Relaxed point defects in In2SiTe (I-42d)

Each is one defect in a periodic cell, named by the atoms that it adds and removes. Nearby atoms may have rearranged, and its site needn't be the most stable one. Unless it was free, the lattice is the bulk crystal's, which may come from another functional.

One Te vacancy (In24Si12Te11, charge +2), relaxed in r2SCAN+rVV10:
47
Lattice="3.1556 -9.4669 -6.3216 3.1556 9.4669 -6.3216 9.4669 -3.1556 6.3216" pbc="T T T"
Si 6.255 -3.169 -9.519
In 8.079 -2.116 -8.117
In 4.548 2.123 -8.123
In 4.772 -4.489 -7.89
Te 6.332 -6.332 -6.318
Si 9.471 -3.161 -6.273
Si 3.137 3.157 -6.285
In 4.432 -7.92 -4.786
In 14.514 -4.71 -4.784
In 10.771 -1.542 -4.77
In 4.452 4.763 -4.776
In 8.176 -4.754 -4.727
In 4.197 -1.77 -4.541
In 8.42 1.771 -4.52
Te 6.302 -9.461 -3.163
Si 3.225 -6.302 -3.207
Si 9.468 -6.311 -3.16
Te 12.623 -3.15 -3.178
Te 6.299 3.168 -3.157
Si 9.451 6.305 -3.166
Te 6.304 -3.152 -3.145
Si 9.477 -0.062 -3.125
Si 3.155 0.064 -3.147
In 11.054 -11.365 -1.623
In 7.913 -7.598 -1.575
In 11.035 -5.03 -1.587
In 1.579 -1.285 -1.599
In 4.769 1.263 -1.559
In 11.034 1.298 -1.569
In 7.905 5.042 -1.555
In 4.712 -5.025 -1.549
In 7.87 -1.279 -1.542
Si 12.632 -6.337 -0.056
Te 9.481 -9.483 -0.026
Si 6.328 -6.302 -0.03
Te 9.465 -3.167 -0.01
Te 3.162 -3.137 -0.008
Si 6.327 0.011 0.022
Te 9.466 3.157 0.005
In 11.334 -7.904 1.553
In 7.587 -4.715 1.581
In 5.052 -1.568 1.586
In 11.295 -1.593 1.571
In 7.589 1.593 1.589
Te 9.465 -6.32 3.144
Te 9.465 0.009 3.155
Si 9.471 -3.155 6.277

One Te vacancy (In24Si12Te11, charge -2), relaxed in r2SCAN+rVV10:
47
Lattice="3.1556 -9.4669 -6.3216 3.1556 9.4669 -6.3216 9.4669 -3.1556 6.3216" pbc="T T T"
Si 6.345 -3.115 -9.56
Si 6.274 3.114 -9.499
In 4.772 -4.303 -7.902
In 7.341 -1.273 -7.91
In 5.186 1.298 -7.897
Si 9.132 -2.83 -6.44
Si 3.385 2.885 -6.439
Te 6.382 -6.201 -6.296
Te 6.329 6.242 -6.33
Si 3.489 -2.806 -6.205
Si 9.184 2.73 -6.175
In 14.441 -4.793 -4.853
In 4.479 -7.82 -4.799
In 10.73 -1.506 -4.845
In 5.094 -1.024 -4.792
In 7.583 0.942 -4.784
In 4.395 4.634 -4.773
In 8.257 -4.536 -4.663
Te 12.571 -3.168 -3.28
Te 6.335 -9.427 -3.218
Si 3.233 -0.036 -3.195
Si 9.431 -0.048 -3.167
Te 6.295 3.149 -3.157
Te 12.619 3.124 -3.171
Si 9.486 -6.226 -3.091
Si 9.411 6.302 -3.145
Te 6.28 -3.192 -3.019
In 1.638 -1.307 -1.609
In 11.164 1.103 -1.635
In 4.694 1.316 -1.553
In 7.64 5.234 -1.593
In 7.838 -7.549 -1.546
In 4.738 -5.222 -1.53
In 11.145 -5.015 -1.494
In 7.976 -1.381 -1.492
Te 9.392 3.161 -0.141
Te 9.616 -9.374 -0.029
Si 0.056 -0.007 -0.031
Si 6.342 0.021 -0.024
Te 9.363 -3.312 0.174
In 5.056 -1.574 1.537
In 11.592 -7.688 1.59
In 11.387 -1.608 1.578
In 7.554 1.636 1.59
In 7.293 -5.004 1.671
Te 9.503 0.058 3.151
In 7.937 -1.896 4.698

One Te vacancy (In24Si12Te11, charge -1, atomic moments summing to 0.4 μB), relaxed in r2SCAN+rVV10:
47
Lattice="3.1556 -9.4669 -6.3216 3.1556 9.4669 -6.3216 9.4669 -3.1556 6.3216" pbc="T T T"
Si 6.317 -3.122 -9.5
In 4.75 -4.345 -7.862
In 4.766 1.859 -7.944
In 7.726 -1.69 -7.845
Te 6.369 -6.241 -6.277
Si 9.371 -3.042 -6.314
Te 6.324 6.24 -6.34
Si 3.469 -2.812 -6.212
Si 9.211 2.775 -6.205
In 5.096 -0.996 -4.931
In 7.584 0.982 -4.924
In 4.464 -7.886 -4.797
In 14.525 -4.745 -4.817
In 10.792 -1.505 -4.781
In 4.403 4.701 -4.736
In 8.245 -4.636 -4.611
Si 3.267 -0.042 -3.251
Te 6.328 -9.471 -3.188
Si 3.189 -6.311 -3.211
Te 12.626 -3.145 -3.216
Si 9.374 -0.02 -3.234
Te 6.283 3.13 -3.199
Te 12.608 3.12 -3.177
Si 9.418 6.291 -3.166
Si 9.49 -6.288 -3.056
Te 6.278 -3.152 -3.098
In 1.672 -1.327 -1.665
In 4.785 -5.168 -1.55
In 10.988 1.224 -1.644
In 4.69 1.309 -1.574
In 7.758 5.101 -1.6
In 7.855 -7.595 -1.516
In 11.134 -5.027 -1.493
In 7.95 -1.354 -1.537
Si 0.086 -0.028 -0.08
Te 9.626 -9.407 0.007
Si 12.589 -0.066 -0.008
Si 6.327 0.016 -0.038
Te 9.416 3.175 -0.042
Te 9.354 -3.288 0.116
In 5.052 -1.582 1.533
In 11.568 -7.674 1.589
In 7.332 -4.973 1.637
In 11.311 -1.628 1.615
In 7.534 1.597 1.604
Te 9.479 0.044 3.188
In 7.918 -1.918 4.703

One Te vacancy (In24Si12Te11, charge -3, atomic moments summing to 0.5 μB), relaxed in r2SCAN+rVV10:
47
Lattice="3.1556 -9.4669 -6.3216 3.1556 9.4669 -6.3216 9.4669 -3.1556 6.3216" pbc="T T T"
Si 6.319 -3.109 -9.512
Te 9.426 -0.003 -9.479
Si 6.283 3.119 -9.481
In 4.717 -4.333 -7.904
In 5.277 1.328 -7.801
In 7.17 -1.299 -7.731
Si 9.106 -2.824 -6.416
Si 3.42 2.908 -6.423
Te 6.368 -6.234 -6.321
Te 6.34 6.252 -6.315
Si 3.401 -2.894 -6.193
Si 9.268 2.812 -6.182
In 5.154 -1.139 -4.949
In 7.561 1.056 -4.915
In 4.475 -7.833 -4.777
In 14.448 -4.778 -4.824
In 10.681 -1.517 -4.788
In 8.246 -4.567 -4.682
In 4.391 4.663 -4.734
Si 3.312 -0.106 -3.262
Te 12.59 -3.135 -3.238
Si 9.388 0.055 -3.205
Te 12.626 3.135 -3.15
Si 9.489 -6.247 -3.118
Te 6.309 3.184 -3.134
Si 9.411 6.3 -3.143
Te 6.297 -3.193 -3.028
In 11.082 -11.378 -1.61
In 7.837 -7.557 -1.577
In 1.679 -1.284 -1.625
In 11.171 1.072 -1.635
In 4.711 1.292 -1.592
In 7.627 5.26 -1.574
In 4.779 -5.201 -1.543
In 11.146 -5.037 -1.524
In 7.973 -1.327 -1.529
Te 9.407 3.176 -0.128
Te 9.555 -9.421 -0.023
Si 0.068 -0.016 -0.03
Si 6.334 0.02 -0.016
Te 9.412 -3.261 0.127
In 11.511 -7.761 1.575
In 7.37 -4.932 1.631
In 11.444 -1.636 1.571
In 5.039 -1.548 1.572
In 7.576 1.634 1.572
Te 9.503 0.01 3.127

One Si vacancy (In24Si11Te12, charge -4), relaxed in r2SCAN+rVV10:
47
Lattice="3.1556 -9.4669 -6.3216 3.1556 9.4669 -6.3216 9.4669 -3.1556 6.3216" pbc="T T T"
Si 6.263 -2.96 -9.655
In 4.765 -4.319 -8.036
In 7.923 -1.91 -7.985
In 4.736 1.921 -7.976
Te 6.27 -6.257 -6.368
Si 9.481 -3.148 -6.338
Te 12.629 -0.078 -6.346
Te 6.285 -0.025 -6.328
Si 3.186 3.18 -6.333
In 4.133 -8.264 -5.231
In 14.84 -4.316 -5.154
In 8.178 -4.753 -4.791
In 4.447 4.833 -4.771
In 10.729 -1.563 -4.722
In 4.302 -1.541 -4.703
In 8.165 1.582 -4.746
Si 3.251 -6.503 -3.335
Te 6.325 -9.428 -3.177
Si 9.449 -6.316 -3.163
Te 6.274 -3.159 -3.175
Te 12.573 -3.154 -3.148
Si 9.424 -0.002 -3.144
Te 6.288 3.166 -3.134
Si 2.974 -0.066 -3.042
In 7.905 -7.65 -1.553
In 4.676 -5.15 -1.64
In 11.022 -5.015 -1.576
In 4.647 1.25 -1.58
In 11.04 1.294 -1.595
In 7.972 5.055 -1.574
In 7.838 -1.267 -1.548
In 11.495 -11.683 -1.149
In 1.257 -1.028 -1.144
Si 6.316 -6.317 -0.01
Si 12.611 -6.335 -0.019
Te 3.266 -3.161 -0.001
Te 9.438 -3.139 0.041
Si 6.253 0.002 0.037
Te 9.521 3.184 0.034
In 7.616 1.605 1.542
In 11.339 -7.979 1.575
In 11.381 -1.52 1.642
In 7.529 -4.765 1.658
In 5.118 -1.621 1.731
Te 9.494 -6.345 3.135
Te 9.441 0.053 3.148
Si 6.525 -3.094 3.335

One Si vacancy (In24Si11Te12, charge +2), relaxed in r2SCAN+rVV10:
47
Lattice="3.1556 -9.4669 -6.3216 3.1556 9.4669 -6.3216 9.4669 -3.1556 6.3216" pbc="T T T"
Si 6.434 -3.166 -9.588
Si 6.163 3.172 -9.407
In 4.74 -4.233 -7.947
In 7.851 -1.878 -7.874
In 4.668 1.716 -7.868
Te 6.318 -6.225 -6.398
Si 9.466 -3.152 -6.343
Te 12.624 0.016 -6.271
Si 3.158 3.096 -6.31
Si 9.445 3.119 -6.316
Te 6.263 6.331 -6.341
Te 6.232 -0.074 -6.223
In 14.922 -4.788 -5.159
In 8.231 1.464 -4.766
In 8.158 -4.653 -4.716
In 10.813 -1.708 -4.704
In 4.538 4.605 -4.74
In 4.222 -1.559 -4.527
In 4.811 -7.506 -4.394
Te 12.845 -3.279 -3.372
Te 6.373 -9.507 -3.166
Si 9.468 -6.25 -3.197
Si 9.512 -0.105 -3.19
Si 9.4 6.142 -3.245
Te 6.244 -3.14 -3.121
Te 6.337 3.016 -3.146
Te 12.634 3.11 -3.11
Si 2.853 -0.015 -2.901
In 10.667 -10.984 -1.99
In 11.088 -4.979 -1.664
In 7.927 -7.533 -1.59
In 4.712 -5.039 -1.555
In 7.909 -1.291 -1.584
In 4.685 1.186 -1.55
In 11.051 1.181 -1.604
In 7.83 4.956 -1.569
In 1.139 -1.207 -1.217
Te 9.563 3.167 -0.082
Si 12.619 -6.206 -0.008
Te 9.493 -3.154 -0.007
Si 6.368 0.024 -0.015
In 11.405 -7.83 1.545
In 7.687 -4.816 1.534
In 5.09 -1.625 1.474
In 7.595 1.694 1.513
In 11.343 -1.592 1.635
Te 9.479 0.128 3.151

One Si vacancy (In24Si11Te12, charge -2), relaxed in r2SCAN+rVV10:
47
Lattice="3.1556 -9.4669 -6.3216 3.1556 9.4669 -6.3216 9.4669 -3.1556 6.3216" pbc="T T T"
Si 6.187 -2.894 -9.685
Te 9.546 -0.096 -9.419
In 4.728 -4.332 -8.044
In 7.841 -1.966 -7.932
In 4.735 1.919 -7.934
Te 12.736 -0.213 -6.371
Si 9.47 3.084 -6.358
Te 6.276 -6.26 -6.344
Si 3.155 -3.195 -6.309
Si 9.436 -3.171 -6.303
Te 6.254 -0.033 -6.313
In 4.4 -8.396 -4.977
In 14.53 -4.147 -4.956
In 4.384 4.945 -4.85
In 10.698 -1.522 -4.76
In 8.105 1.595 -4.751
In 8.191 -4.786 -4.729
In 4.364 -1.607 -4.681
Si 3.244 -6.549 -3.33
Si 9.425 0.056 -3.17
Te 6.232 3.254 -3.222
Si 9.465 6.189 -3.159
Si 9.476 -6.347 -3.117
Te 6.324 -3.159 -3.134
Te 12.465 -3.094 -3.059
Si 3.197 0.096 -3.135
In 4.711 -5.147 -1.681
In 4.779 1.361 -1.555
In 11.056 1.36 -1.648
In 7.958 -7.716 -1.534
In 10.99 -5.035 -1.492
In 7.91 -1.249 -1.535
In 7.864 4.995 -1.55
In 1.44 -0.529 -1.317
Te 3.126 -3.025 -0.155
Si 6.333 0.032 0.043
Si 12.632 0.094 -0.049
Te 9.504 3.188 0.041
Te 9.453 -3.129 0.099
In 11.363 -8.01 1.562
In 7.591 -4.881 1.624
In 5.081 -1.641 1.58
In 11.407 -1.454 1.606
In 7.668 1.555 1.648
Te 9.598 -6.256 3.201
Te 9.448 -0.094 3.281
In 8.131 -2.625 4.919

One Si vacancy (In24Si11Te12, charge -3, atomic moments summing to 0.5 μB), relaxed in r2SCAN+rVV10:
47
Lattice="3.1556 -9.4669 -6.3216 3.1556 9.4669 -6.3216 9.4669 -3.1556 6.3216" pbc="T T T"
Si 6.225 -2.925 -9.669
In 4.758 -4.322 -8.031
In 7.883 -1.929 -7.962
In 4.733 1.927 -7.962
Te 12.689 -0.14 -6.357
Si 3.171 3.218 -6.355
Te 6.276 -6.256 -6.35
Si 3.156 -3.184 -6.319
Si 9.455 -3.155 -6.322
Te 6.264 -0.025 -6.325
Si 9.474 3.112 -6.342
In 4.261 -8.349 -5.137
In 14.661 -4.226 -5.044
In 8.188 -4.768 -4.757
In 8.129 1.584 -4.752
In 4.412 4.891 -4.814
In 4.339 -1.575 -4.684
In 10.716 -1.543 -4.743
Si 3.252 -6.535 -3.34
Te 6.347 -9.489 -3.15
Si 9.423 0.025 -3.16
Te 6.259 3.211 -3.183
Si 9.466 -6.331 -3.136
Te 6.301 -3.16 -3.149
Te 12.519 -3.131 -3.101
Si 3.091 0.019 -3.085
Si 9.576 6.29 -3.064
In 4.695 -5.16 -1.664
In 4.716 1.309 -1.562
In 11.041 1.328 -1.623
In 7.909 5.03 -1.569
In 7.929 -7.689 -1.55
In 11.001 -5.027 -1.52
In 7.874 -1.253 -1.537
In 1.339 -0.823 -1.268
Te 3.198 -3.103 -0.083
Si 6.297 0.024 0.045
Te 9.505 3.187 0.033
Te 9.444 -3.13 0.079
In 11.362 -7.994 1.57
In 7.551 -4.822 1.645
In 11.403 -1.484 1.627
In 7.652 1.579 1.606
In 5.103 -1.631 1.654
Te 9.549 -6.302 3.168
Te 9.455 -0.014 3.228
In 8.238 -2.406 5.056

One Si vacancy (In24Si11Te12, charge +1, atomic moments summing to 0.5 μB), relaxed in r2SCAN+rVV10:
47
Lattice="3.1556 -9.4669 -6.3216 3.1556 9.4669 -6.3216 9.4669 -3.1556 6.3216" pbc="T T T"
In 5.74 -1.312 -11.408
Si 6.449 -3.093 -9.585
Si 6.222 3.14 -9.44
In 4.792 -4.255 -7.937
In 7.927 -1.875 -7.871
In 4.646 1.82 -7.885
Te 6.125 -6.343 -6.292
Si 9.444 -3.195 -6.29
Te 6.235 -0.043 -6.262
Te 12.601 -0.016 -6.281
Si 3.147 3.144 -6.278
Si 9.468 3.1 -6.326
In 8.077 -4.753 -4.756
In 8.199 1.488 -4.76
In 10.768 -1.708 -4.652
In 4.543 4.668 -4.731
In 4.223 -8.105 -4.642
In 4.268 -1.558 -4.588
Te 12.818 -3.242 -3.321
Te 6.355 -9.483 -3.174
Si 9.469 -6.256 -3.204
Si 9.496 -0.051 -3.159
Te 12.629 3.058 -3.178
Si 9.417 6.145 -3.227
Te 6.261 -3.14 -3.135
Te 6.336 3.063 -3.115
Si 2.935 -0.012 -2.942
In 10.715 -11.015 -1.956
In 11.077 -4.972 -1.66
In 7.921 -7.565 -1.625
In 4.755 -5.09 -1.61
In 7.883 -1.265 -1.581
In 11.018 1.247 -1.545
In 4.642 1.273 -1.495
In 7.873 4.967 -1.51
In 1.251 -1.314 -1.347
Si 12.617 -6.23 -0.027
Te 3.188 -3.158 -0.017
Te 9.489 -3.133 -0.002
Si 6.358 0.068 -0.004
Te 9.684 3.297 0.018
In 11.422 -7.883 1.528
In 7.676 -4.812 1.523
In 5.099 -1.567 1.541
In 7.648 1.738 1.491
In 11.357 -1.582 1.644
Te 9.487 0.127 3.154

One Si vacancy (In24Si11Te12, charge -1, atomic moments summing to 0.5 μB), relaxed in r2SCAN+rVV10:
47
Lattice="3.1556 -9.4669 -6.3216 3.1556 9.4669 -6.3216 9.4669 -3.1556 6.3216" pbc="T T T"
Si 6.223 -2.908 -9.707
Te 9.558 -0.09 -9.423
In 4.698 -4.307 -8.068
In 7.826 -1.925 -7.931
In 4.729 1.902 -7.941
Te 6.289 -6.219 -6.386
Si 9.425 -3.162 -6.331
Te 12.711 -0.172 -6.339
Te 6.228 -0.03 -6.305
Si 9.489 3.093 -6.338
In 4.501 -8.308 -5
In 14.461 -4.282 -5.009
In 4.395 4.905 -4.87
In 10.679 -1.534 -4.766
In 8.114 1.579 -4.768
In 8.192 -4.767 -4.741
In 4.334 -1.605 -4.661
Si 3.231 -6.554 -3.339
Si 9.423 0.047 -3.177
Te 6.238 3.243 -3.243
Si 9.475 -6.328 -3.133
Te 6.318 -3.157 -3.147
Te 12.49 -3.108 -3.113
Si 3.147 0.097 -3.118
Si 9.507 6.193 -3.14
In 4.762 -5.178 -1.712
In 11.057 1.345 -1.661
In 7.955 -7.68 -1.55
In 4.776 1.363 -1.57
In 7.852 5 -1.572
In 10.989 -5.021 -1.512
In 7.901 -1.248 -1.546
In 1.561 -0.62 -1.163
Te 3.173 -3.06 -0.119
Si 12.618 0.069 -0.055
Si 12.614 -6.328 0.002
Si 6.325 0.031 0.028
Te 9.462 3.146 0.013
Te 9.452 -3.127 0.076
In 11.374 -7.982 1.564
In 7.633 -4.87 1.635
In 5.121 -1.635 1.597
In 11.372 -1.462 1.607
In 7.64 1.532 1.663
Te 9.619 -6.242 3.256
Te 9.434 -0.111 3.313
In 8.002 -2.517 5.066

One In vacancy (In23Si12Te12, charge -3), loosely relaxed in r2SCAN+rVV10:
47
Lattice="3.1556 -9.4669 -6.3216 3.1556 9.4669 -6.3216 9.4669 -3.1556 6.3216" pbc="T T T"
Si 6.303 -3.118 -9.518
In 4.839 1.969 -8.068
In 7.945 -1.863 -7.967
In 4.789 -4.427 -7.882
Te 12.552 -0.03 -6.367
Si 3.239 3.165 -6.392
Te 6.178 -6.38 -6.261
Si 9.455 -3.166 -6.334
Te 6.272 -0.035 -6.322
Si 3.443 -8.834 -5.774
In 8.122 -4.799 -4.842
In 8.176 1.561 -4.78
In 4.459 4.818 -4.807
In 14.653 -4.493 -4.743
In 4.358 -1.594 -4.69
In 10.715 -1.598 -4.727
Si 3.355 -6.905 -3.672
Te 6.17 -9.433 -3.315
Si 9.397 -6.336 -3.177
Te 6.268 -3.214 -3.167
Si 9.439 0 -3.151
Te 6.304 3.18 -3.157
Te 12.541 -3.186 -3.099
Si 3.085 -0.01 -3.079
In 4.522 -5.318 -1.837
In 7.764 -7.684 -1.662
In 10.982 -5.116 -1.554
In 7.829 -1.28 -1.582
In 11.071 1.296 -1.609
In 7.934 5.048 -1.564
In 4.67 1.337 -1.532
In 11.196 -11.479 -1.375
In 1.431 -1.026 -1.269
Si 6.227 -6.303 -0.09
Te 3.225 -3.135 -0.055
Si 12.597 -6.366 0.026
Te 9.457 -3.148 0.01
Si 6.279 0.013 0.02
Te 9.546 3.204 0.041
In 11.43 -8.091 1.614
In 7.555 -4.798 1.57
In 11.423 -1.548 1.575
In 7.608 1.593 1.577
In 5.039 -1.556 1.699
Te 9.519 -6.292 3.171
Si 6.423 -3.154 3.223
Te 9.483 0.003 3.159

One In vacancy (In23Si12Te12, charge -2, atomic moments summing to 0.5 μB), loosely relaxed in r2SCAN+rVV10:
47
Lattice="3.1556 -9.4669 -6.3216 3.1556 9.4669 -6.3216 9.4669 -3.1556 6.3216" pbc="T T T"
Si 6.311 -3.133 -9.509
In 4.788 1.862 -8.056
In 7.95 -1.875 -7.967
In 4.801 -4.445 -7.881
Te 12.511 -0.021 -6.361
Si 9.408 3.133 -6.401
Si 3.242 3.173 -6.405
Te 6.199 -6.368 -6.257
Si 9.455 -3.173 -6.338
Te 6.264 -0.055 -6.319
Si 3.332 -8.843 -5.735
In 8.132 -4.797 -4.843
In 8.15 1.558 -4.779
In 4.462 4.814 -4.813
In 14.601 -4.515 -4.67
In 4.345 -1.605 -4.675
In 10.678 -1.596 -4.724
Si 3.217 -6.911 -3.699
Te 6.191 -9.455 -3.295
Si 9.396 -6.341 -3.188
Te 6.278 -3.21 -3.175
Si 9.431 0.015 -3.152
Te 6.315 3.203 -3.162
Te 12.488 -3.206 -3.098
Si 3.122 0.042 -3.086
In 4.635 -5.385 -1.92
In 7.773 -7.688 -1.684
In 7.84 -1.275 -1.57
In 11.079 1.309 -1.624
In 7.944 5.053 -1.557
In 10.955 -5.132 -1.544
In 4.709 1.368 -1.528
In 11.158 -11.412 -1.385
In 1.567 -0.954 -1.208
Te 3.239 -3.177 -0.08
Si 12.611 -6.355 0.009
Te 9.46 -3.148 0.013
Si 6.292 0.02 0.02
Te 9.567 3.211 0.041
In 11.383 -8.06 1.536
In 7.568 -4.794 1.572
In 11.416 -1.533 1.561
In 7.62 1.598 1.579
In 5.053 -1.557 1.684
Te 9.566 -6.25 3.221
Si 6.429 -3.157 3.224
Te 9.488 0.009 3.164

One interstitial Te atom (In24Si12Te13, charge -2), loosely relaxed in r2SCAN+rVV10:
49
Lattice="3.1556 -9.4669 -6.3216 3.1556 9.4669 -6.3216 9.4669 -3.1556 6.3216" pbc="T T T"
Si 6.296 -3.223 -9.625
In 5.001 1.823 -8.176
In 7.843 -1.929 -8.011
In 4.953 -4.25 -7.706
Si 3.442 2.907 -6.55
Si 9.31 -3.21 -6.35
Te 6.436 0.023 -6.371
Te 6.4 -6.3 -6.257
Si 3.383 -2.861 -6.186
Te 12.378 -0.176 -6.144
In 4.46 -7.985 -4.918
In 4.39 4.61 -4.875
In 14.38 -4.829 -4.836
In 10.47 -1.641 -4.699
In 8.278 1.613 -4.743
In 8.232 -4.785 -4.625
In 4.535 -1.31 -4.579
Si 3.305 -6.295 -3.42
Te 12.614 -3.138 -3.267
Te 6.321 -9.463 -3.172
Te 12.628 3.016 -3.249
Te 6.335 3.22 -3.219
Si 9.589 -6.357 -3.109
Te 6.344 -3.106 -3.141
Si 9.404 0.002 -3.08
Si 3.082 0.103 -3.05
Te 12.046 -8.877 -1.68
In 4.778 -5.087 -1.676
In 1.511 -1.42 -1.684
In 7.822 5.298 -1.702
In 11.224 -5.066 -1.597
In 4.741 1.402 -1.637
In 10.986 -11.437 -1.513
In 7.983 -7.659 -1.54
In 7.865 -1.244 -1.485
In 11.005 1.051 -1.378
Te 9.355 3.392 -0.334
Te 9.468 -3.254 -0.09
Te 3.171 -3.212 -0.071
Si 6.227 0.074 -0.059
Si 12.607 6.152 -0.052
Si 6.369 -6.299 -0.048
In 11.515 -7.946 1.229
In 11.515 -1.809 1.309
In 7.577 1.668 1.427
In 4.999 -1.512 1.489
Te 10.133 0.578 1.493
In 7.624 -4.779 1.615
Si 6.328 -3.059 3.029

One interstitial Te atom (In24Si12Te13, charge -1, atomic moments summing to 0.5 μB), loosely relaxed in r2SCAN+rVV10:
49
Lattice="3.1556 -9.4669 -6.3216 3.1556 9.4669 -6.3216 9.4669 -3.1556 6.3216" pbc="T T T"
Si 6.302 -3.229 -9.537
In 4.881 1.897 -8.096
In 7.853 -1.889 -7.977
In 4.954 -4.282 -7.627
Si 3.274 3.022 -6.491
Si 9.382 -3.158 -6.362
Te 6.332 0.021 -6.37
Te 6.327 6.249 -6.356
Si 3.163 9.329 -6.315
Te 6.411 -6.324 -6.237
Si 3.299 -2.949 -6.192
Te 12.494 -0.1 -6.19
In 4.45 -7.956 -4.842
In 14.435 -4.828 -4.772
In 8.234 1.565 -4.79
In 4.386 4.636 -4.819
In 8.266 -4.74 -4.672
In 10.593 -1.611 -4.719
In 4.496 -1.408 -4.586
Si 3.266 -6.288 -3.334
Te 6.328 -9.456 -3.166
Si 9.596 -6.363 -3.197
Te 6.35 -3.135 -3.169
Te 12.631 -3.14 -3.238
Te 6.343 3.199 -3.23
Si 9.429 0.003 -3.133
Si 3.097 0.076 -3.084
Te 12.046 -8.914 -1.927
In 4.733 1.387 -1.658
In 7.842 5.244 -1.713
In 7.999 -7.617 -1.588
In 4.785 -5.074 -1.65
In 11.211 -5.113 -1.647
In 1.56 -1.367 -1.614
In 11.042 1.223 -1.562
In 11.016 -11.472 -1.5
In 7.889 -1.264 -1.549
Te 9.418 3.357 -0.292
Si 6.362 -6.336 -0.058
Te 9.445 -3.3 -0.149
Si 6.228 0.019 -0.115
In 11.477 -1.894 1.268
In 7.568 1.647 1.328
In 11.43 -7.898 1.409
In 5.01 -1.512 1.505
In 7.578 -4.764 1.569
Te 10.156 0.504 1.673
Si 6.338 -3.065 3.043
Te 9.482 -6.36 3.09

One interstitial Si atom (In24Si13Te12, charge +2), loosely relaxed in r2SCAN+rVV10:
49
Lattice="3.1556 -9.4669 -6.3216 3.1556 9.4669 -6.3216 9.4669 -3.1556 6.3216" pbc="T T T"
Si 6.324 3.11 -9.47
Si 6.381 -3.12 -9.422
In 7.919 -1.802 -7.86
In 4.788 -4.345 -7.82
In 4.76 1.897 -7.841
Te 6.33 -6.283 -6.295
Si 3.194 -3.079 -6.275
Si 9.46 -3.09 -6.285
Te 6.348 0.044 -6.277
Si 3.21 3.178 -6.262
Te 6.358 6.291 -6.252
In 4.455 -7.901 -4.766
In 8.192 -4.677 -4.711
In 10.765 -1.568 -4.703
In 4.48 -1.527 -4.691
In 8.226 1.613 -4.704
In 4.452 4.759 -4.686
In 14.509 -4.701 -4.593
Te 6.349 -9.461 -3.181
Si 9.485 0.016 -3.155
Si 9.479 -6.241 -3.143
Te 6.323 -3.119 -3.12
Te 12.631 -3.111 -3.102
Si 3.235 0.072 -3.126
Te 6.327 3.159 -3.124
Si 9.6 6.266 -3.039
In 11.068 -11.019 -1.578
In 7.892 -7.523 -1.59
In 4.751 -5.03 -1.601
In 11.074 -5.027 -1.552
In 7.923 -1.249 -1.566
Si 11.107 4.946 -1.574
In 1.749 -1.246 -1.519
In 11.072 1.193 -1.539
In 4.772 1.299 -1.497
In 7.803 5.051 -1.546
Si 12.546 6.287 -0.067
Si 6.3 -6.288 0
Te 9.526 -3.099 0.019
Si 6.357 -0.015 0.037
Te 9.498 3.177 0.033
Te 9.441 -9.371 0.052
In 7.655 -4.709 1.48
In 11.48 -7.91 1.561
In 5.097 -1.595 1.629
In 11.389 -1.549 1.624
In 7.525 1.587 1.646
Te 9.512 -6.293 3.219
Te 9.541 0.133 3.157

One interstitial Si atom (In24Si13Te12, charge -2), loosely relaxed in r2SCAN+rVV10:
49
Lattice="3.1556 -9.4669 -6.3216 3.1556 9.4669 -6.3216 9.4669 -3.1556 6.3216" pbc="T T T"
Si 6.267 3.099 -9.395
Si 5.711 -2.183 -8.589
In 8.224 -2.499 -8.502
In 4.543 -4.341 -7.741
In 4.84 1.827 -7.65
Si 5.288 -0.572 -6.924
Si 9.565 -3.407 -6.493
Te 6.216 -6.348 -6.413
Te 12.482 -0.112 -6.364
Si 15.687 -3.174 -6.28
Si 3.477 3.396 -6.065
Te 7.595 -0.508 -5.924
In 8.11 -4.762 -4.864
In 4.085 -1.589 -4.876
In 10.474 -1.628 -4.87
In 4.348 -7.892 -4.737
In 8.49 1.814 -4.67
In 14.364 -4.559 -4.566
In 4.673 5.136 -4.444
Te 6.318 -9.533 -3.284
Te 6.258 -3.059 -3.336
Si 9.382 -6.29 -3.227
Te 12.36 -2.988 -3.157
Si 3.057 -0.009 -3.156
Te 6.396 3.036 -3.168
Si 9.64 0.105 -3.138
Te 12.554 3.183 -3.115
In 4.811 -4.963 -1.74
In 7.922 -1.179 -1.721
In 11.016 -11.376 -1.613
In 7.867 -7.638 -1.633
In 10.956 -5.033 -1.615
In 4.74 1.185 -1.639
In 8.109 4.775 -1.564
In 1.519 -1.259 -1.535
In 11.294 1.105 -1.457
Te 3.286 -3.088 -0.154
Si 6.419 -6.153 -0.11
Te 9.576 -2.966 -0.045
Si 6.374 0.022 -0.049
Si 12.231 -6.483 0.114
Te 9.676 3.037 0.11
In 7.719 -4.596 1.458
In 5.109 -1.572 1.511
In 7.579 1.645 1.54
In 11.481 -1.39 1.629
In 11.122 -8.077 1.7
Si 6.321 -3.206 3.106
Te 9.434 0.065 3.183
